Relaxed surfaces of Mo3Ni2Si3 (Cmcm)

Miller indices refer to the conventional cell with roughly a = 3.5 Å, b = 9.3 Å, c = 12.5 Å. A slab's termination, or an adsorbate's site, needn't be the most stable one. Unless it was free, the lattice is the bulk crystal's, which may come from another functional.

A (010) slab (18 Mo, 12 Ni and 18 Si atoms), relaxed in r2SCAN:
48
Lattice="3.5294 0 0 0 12.1313 0 0 0 28.6922" pbc="T T F"
Ni 0 1.66 7.413
Ni 0 4.406 7.413
Si 1.765 9.098 8.123
Si 1.765 0.454 8.173
Si 1.765 5.611 8.173
Mo 1.765 3.033 8.582
Mo 0 7.507 8.915
Mo 0 10.69 8.915
Mo 0 1.422 10.058
Mo 0 4.644 10.058
Si 1.765 6.553 10.473
Si 1.765 11.644 10.473
Mo 1.765 9.098 10.808
Si 1.765 3.033 11.14
Ni 0 7.137 11.647
Ni 0 11.06 11.647
Ni 1.765 1.026 12.151
Ni 1.765 5.039 12.151
Si 0 9.098 12.801
Mo 0 3.033 13.045
Si 0 0.506 13.284
Si 0 5.56 13.284
Mo 1.765 7.514 13.785
Mo 1.765 10.683 13.785
Mo 1.765 1.449 14.907
Mo 1.765 4.617 14.907
Si 0 6.571 15.408
Si 0 11.626 15.408
Mo 0 9.098 15.648
Si 0 3.033 15.891
Ni 1.765 7.092 16.542
Ni 1.765 11.105 16.542
Ni 0 1.071 17.045
Ni 0 4.995 17.045
Si 1.765 9.098 17.552
Mo 1.765 3.033 17.884
Si 1.765 0.488 18.219
Si 1.765 5.578 18.219
Mo 0 7.488 18.634
Mo 0 10.709 18.634
Mo 0 1.441 19.777
Mo 0 4.625 19.777
Mo 1.765 9.098 20.11
Si 1.765 6.52 20.519
Si 1.765 11.677 20.519
Si 1.765 3.033 20.569
Ni 0 7.725 21.28
Ni 0 10.472 21.28
